Relaxed surfaces of Sc7GeS5 (Cmcm)

Miller indices refer to the conventional cell with roughly a = 3.7 Å, b = 12.1 Å, c = 21.6 Å. A slab's termination, or an adsorbate's site, needn't be the most stable one. Unless it was free, the lattice is the bulk crystal's, which may come from another functional.

A (132) slab (8 Ge, 40 S and 56 Sc atoms), relaxed in r2SCAN+rVV10:
104
Lattice="8.1781 0 0 -3.1655 22.1909 0 0 0 27.2507" pbc="T T F"
S 0.567 11.271 7.8
Sc 2.912 10.639 7.862
S 4.037 12.681 8.555
Sc -1.583 12.257 8.708
S 2.271 1.203 9.289
Sc 1.576 13.152 9.323
Ge 7.031 3.619 9.406
S 2.403 21.811 9.411
Sc 4.761 1.99 9.635
S 0.721 18.609 9.612
S -2.527 20.2 9.567
Sc 7.969 0.567 9.729
Sc 1.495 3.529 9.677
S 3.089 9.088 9.653
Ge -0.731 14.754 9.665
S 3.996 17.02 9.678
Sc -0.066 21.067 9.822
Sc -1.7 17.668 9.944
Sc 3.194 19.431 9.894
Sc 4.687 14.629 10.03
Sc 0.736 10.061 10.146
Sc 1.564 16.26 10.059
Sc 4.757 4.902 10.39
S 6.398 10.454 10.436
S 2.28 5.716 10.513
Sc 3.998 11.301 10.902
Sc -0.207 6.067 11.149
S 5.595 7.03 11.373
S 1.564 11.914 11.489
Sc -0.908 12.563 11.718
Sc 3.135 7.728 11.82
Sc 2.256 1.342 12.008
Sc 7.334 2.937 12.08
Sc 2.3 22.168 12.119
S 7.977 0.526 12.201
Ge 4.601 2.895 12.181
S 0.641 8.412 12.239
Sc 0.681 18.745 12.302
S 3.162 19.549 12.349
Sc -2.541 20.351 12.261
S -0.097 21.173 12.294
Sc 4.044 16.941 12.405
S -1.761 17.935 12.411
Sc 2.325 14.012 12.498
Sc -0.9 15.577 12.494
S 1.531 16.378 12.549
Ge 5.028 13.957 12.597
Sc 6.36 9.126 12.662
Sc 2.258 4.358 12.828
S 3.911 9.825 13.131
S -0.176 5 13.374
Sc 5.516 5.593 13.601
Sc 1.474 10.609 13.65
S -1.012 11.202 13.876
S 3.079 6.377 14.12
Sc 4.733 11.844 14.422
Sc 0.63 7.076 14.589
Ge 1.962 2.245 14.654
S 2.294 22.015 14.701
Sc 7.891 0.625 14.757
Sc 4.665 2.19 14.752
S -2.592 20.458 14.839
Sc -0.22 21.452 14.846
S 0.663 18.844 14.901
Sc 3.144 19.648 14.949
S 6.35 7.79 15.011
S -0.987 15.676 15.05
S 3.921 17.221 14.957
Sc -1.812 18.042 14.989
Ge 2.389 13.307 15.07
Sc 1.525 16.225 15.132
Sc -0.344 13.265 15.171
Sc 4.734 14.861 15.243
Sc 3.855 8.474 15.43
Sc -0.28 3.639 15.533
S 5.426 4.289 15.762
S 1.396 9.172 15.878
Sc -0.981 10.135 16.102
Sc 2.992 4.901 16.349
S 4.71 10.486 16.737
S 0.592 5.748 16.815
Sc 2.233 11.301 16.861
Sc 6.254 6.142 17.105
Sc 2.303 1.573 17.221
Sc 2.261 22.134 17.192
Sc -2.654 20.726 17.307
Sc 3.89 17.327 17.429
Sc 0.631 18.962 17.356
Sc -0.979 15.635 17.521
Ge 7.721 1.448 17.585
S 3.901 7.114 17.598
Sc 5.495 12.673 17.574
Sc 2.229 14.212 17.616
S 3.103 19.784 17.639
S -0.171 21.373 17.572
S -1.827 18.193 17.683
Ge -0.041 12.583 17.845
S 1.422 16.582 17.839
Sc 5.414 3.05 17.928
S 4.72 14.999 17.962
Sc 0.395 3.946 18.542
S 2.953 3.521 18.696
Sc 4.079 5.564 19.388
S 6.424 4.931 19.451

A (133) slab (10 Ge, 50 S and 70 Sc atoms), relaxed in r2SCAN+rVV10 with the first 78 atoms held:
130
Lattice="8.1781 0 0 -0.6592 23.0077 0 0 0 31.1983" pbc="T T F"
S 0.659 7.172 12.042
Sc 7.214 11.29 12.001
Sc 2.283 3.053 12.083
Sc 6.353 7.836 12.532
S 8.004 3.679 12.585
Sc 2.196 12.59 12.921
Ge 4.891 12.601 12.895
Sc 5.501 4.169 12.991
S 3.901 8.463 13.04
Sc 7.214 14.174 13.093
S 1.493 14.976 13.132
Sc 3.996 15.611 13.153
S 6.408 16.566 13.205
Sc 0.681 17.372 13.239
S 3.165 18.194 13.312
Sc 5.65 19.016 13.385
S -0.077 19.822 13.42
Sc 2.335 20.777 13.472
S 4.838 21.412 13.492
Sc 7.295 22.214 13.531
S 3.089 4.918 13.585
Sc 1.489 9.212 13.634
Ge 2.1 0.78 13.73
Sc 4.794 0.79 13.703
S 7.165 9.701 14.039
Sc 0.637 5.545 14.093
Sc 4.707 10.328 14.542
Sc 7.955 2.091 14.624
S 6.331 6.209 14.583
S 5.497 2.717 15.126
Sc 3.847 6.873 15.073
Ge 2.384 11.638 15.436
Sc 2.994 3.206 15.532
Sc -0.311 11.628 15.462
S 1.395 7.5 15.581
Sc 4.707 13.212 15.634
S 7.165 14.013 15.673
Sc 1.489 14.649 15.694
S 3.901 15.603 15.745
Sc 6.353 16.409 15.78
S 0.659 17.232 15.853
Sc 3.144 18.054 15.926
S 5.595 18.86 15.961
Sc -0.171 19.814 16.013
S 2.332 20.45 16.033
S 0.583 3.956 16.126
Sc 4.789 21.252 16.072
Sc 7.161 8.249 16.175
Sc 1.629 22.835 16.244
Ge 7.112 22.825 16.271
Sc 6.309 4.582 16.634
S 4.658 8.739 16.58
S 3.825 5.246 17.124
Sc 2.201 9.365 17.083
Sc 5.448 1.128 17.165
Sc 1.34 5.911 17.614
S 2.991 1.754 17.667
Ge -0.122 10.675 17.976
Sc 5.361 10.665 18.003
Sc 0.488 2.243 18.073
S 7.067 6.537 18.122
Sc 2.201 12.249 18.175
S 4.658 13.051 18.214
Sc 7.161 13.686 18.235
S 1.395 14.641 18.286
Sc 3.847 15.447 18.321
S 6.331 16.269 18.394
Sc 0.637 17.091 18.467
S 3.089 17.897 18.502
Sc 5.501 18.852 18.554
S -0.175 19.487 18.574
Sc 2.283 20.289 18.613
S 6.254 2.993 18.666
Sc 4.655 7.287 18.716
Ge 4.606 21.863 18.812
Sc 7.301 21.873 18.785
S 2.152 7.776 19.121
Sc 3.803 3.62 19.175
Sc 2.883 9.74 7.923
S 0.536 10.391 7.919
S 3.998 11.728 8.795
Sc 6.558 11.286 8.928
S 3.07 7.964 9.518
Sc 1.536 12.134 9.588
Sc 0.695 8.918 10.118
Ge 7.417 13.687 10.143
Sc 4.655 13.538 10.426
S 3.974 15.955 10.44
S 6.366 9.317 10.458
S 0.714 17.554 10.514
Sc 1.525 15.169 10.66
Sc 6.454 16.615 10.736
S 5.651 19.158 10.653
S 2.411 20.789 10.702
S 7.318 22.361 10.767
Sc 3.188 18.345 10.862
Sc 3.961 10.131 10.983
Sc -0.051 19.968 10.97
Sc 2.292 0.144 11.129
Ge 4.587 1.757 11.109
Sc 4.829 21.665 11.055
Sc 7.256 1.638 11.388
S 1.501 10.671 11.6
Sc 3.081 6.632 11.653
Sc 7.871 8.468 19.496
Sc 2.943 0.153 19.704
S 1.378 4.274 19.703
S 0.471 0.82 20.163
Sc 2.91 9.812 20.31
Sc 6.079 1.019 20.431
Ge 5.57 9.635 20.578
Sc 7.848 11.317 20.575
Sc 4.658 12.811 20.651
Sc 1.363 14.49 20.739
Sc 6.31 16.121 20.846
S 2.172 12.094 20.934
S 7.079 13.676 21.011
Sc 3.044 17.836 20.969
Sc -0.213 19.303 21.047
S 3.841 15.305 21.053
S 3.949 2.117 21.202
S 0.604 16.914 21.189
S 5.522 18.505 21.274
Sc 4.818 20.912 21.28
Sc 1.577 2.52 21.542
Ge 2.04 20.804 21.567
Sc -0.226 22.423 22.212
Sc 3.641 0.179 22.764
S 5.499 22.811 22.805
S 1.52 1.164 23.666

A (134) slab (10 Ge, 50 S and 70 Sc atoms), relaxed in r2SCAN+rVV10:
130
Lattice="8.1781 0 0 1.8471 24.1046 0 0 0 27.1945" pbc="T T F"
S 6.114 8.389 7.38
Ge 7.538 12.819 7.768
Sc 4.965 12.534 7.951
S 4.037 14.857 7.989
Sc 1.594 14.089 8.284
S 8.939 16.446 8.34
Sc 3.043 5.266 8.415
Sc 4.03 9.156 8.448
S 1.553 9.443 8.43
Sc 6.527 15.451 8.483
Sc 2.167 1.712 8.556
S 5.675 18.005 8.606
S 0.656 5.921 8.717
S 7.918 2.352 8.813
Sc 3.234 17.161 8.78
S 2.418 19.59 8.84
Sc 7.309 10.054 8.874
Sc 8.121 18.782 9.066
S 7.294 21.189 9.064
Sc 6.378 6.592 9.207
Sc 4.83 20.418 9.312
Sc 5.489 2.954 9.494
Sc 9.748 21.828 9.578
Ge 3.9 23.365 9.602
S 3.896 7.086 9.874
Sc 6.556 23.436 9.87
S 3.034 3.486 10.067
Sc 2.175 11.207 10.158
Ge 4.973 11.166 10.209
Sc 1.462 7.76 10.417
Sc 0.603 4.074 10.546
Sc 7.243 12.793 10.514
Sc 4.038 14.204 10.635
Sc 7.953 0.602 10.742
S 1.536 13.588 10.718
S 7.153 8.253 10.895
S 6.418 15.158 10.95
Sc 8.871 15.969 10.982
S 6.324 4.737 11.148
S 3.181 16.752 11.214
S 5.508 1.18 11.341
Sc 5.662 17.582 11.26
S 8.107 18.366 11.502
Sc 4.698 8.75 11.594
Sc 2.325 19.352 11.565
Sc 3.813 5.27 11.688
S 4.841 19.913 11.722
Sc 2.999 1.644 11.779
Sc 7.3 20.757 11.755
Sc 4.201 22.294 12.12
S 1.366 5.871 12.274
Ge 9.666 22.287 12.26
S 0.571 2.278 12.469
Sc 7.847 10.014 12.524
Ge 2.386 10.03 12.606
Sc 7.142 6.577 12.917
Sc 6.318 2.882 13.014
Sc 4.713 11.556 12.985
S 7.17 12.351 13.088
Sc 1.497 12.964 13.178
Sc 7.297 23.499 13.22
S 3.914 13.916 13.301
S 4.651 6.966 13.43
Sc 6.378 14.747 13.455
S 3.825 3.476 13.597
S 8.837 15.528 13.597
Sc 3.119 16.31 13.739
S 4.845 24.091 13.765
S 5.582 17.141 13.893
Sc 2.2 7.558 13.975
Sc 7.999 18.092 14.017
S 2.327 18.706 14.107
Sc 1.331 4.07 14.181
Sc 4.783 19.501 14.209
Sc 0.507 0.376 14.278
Ge 7.11 21.027 14.589
S 7.078 4.675 14.725
Sc 1.65 21.043 14.671
S 6.284 1.081 14.92
Ge 8.008 8.77 14.935
Sc 5.295 8.763 15.075
Sc 4.651 5.309 15.415
Sc 2.197 10.3 15.44
Sc 3.836 1.682 15.506
S 4.655 11.144 15.473
Sc 7.172 11.705 15.63
Sc 4.799 22.307 15.6
S 1.389 12.691 15.692
S 2.141 5.772 15.853
Sc 3.835 13.475 15.935
S 1.325 2.216 16.046
S 6.316 14.305 15.981
Sc 8.804 15.088 16.212
S 3.079 15.899 16.245
S 2.344 22.804 16.3
Sc 7.875 6.35 16.452
S 7.96 17.469 16.477
Sc 7.046 2.879 16.649
Sc 5.459 16.853 16.56
Sc 2.253 18.263 16.681
Sc 8.035 23.297 16.777
Sc 7.322 19.85 17.036
Ge 4.524 19.891 16.986
S 4.615 3.466 17.127
Sc 2.941 7.621 17.324
S 5.601 23.971 17.32
Ge 5.596 7.692 17.592
Sc 7.927 9.229 17.617
Sc 2.16 3.998 17.701
Sc 4.667 10.639 17.883
Sc 1.271 0.36 17.987
S 2.203 9.868 18.131
Sc 1.375 12.275 18.129
Sc 2.188 21.003 18.32
S 7.91 4.6 18.382
S 7.078 11.467 18.354
Sc 6.263 13.896 18.415
S 6.994 1.031 18.477
Sc 5.482 5.24 18.638
S 3.822 13.052 18.589
Sc 2.97 15.606 18.711
Sc 5.466 21.901 18.747
Sc 4.606 1.686 18.78
S 7.943 21.614 18.764
S 8.736 14.611 18.854
Sc 7.902 16.968 18.91
S 5.46 16.2 19.206
Sc 4.532 18.523 19.243
Ge 1.958 18.238 19.427
S 3.383 22.668 19.815
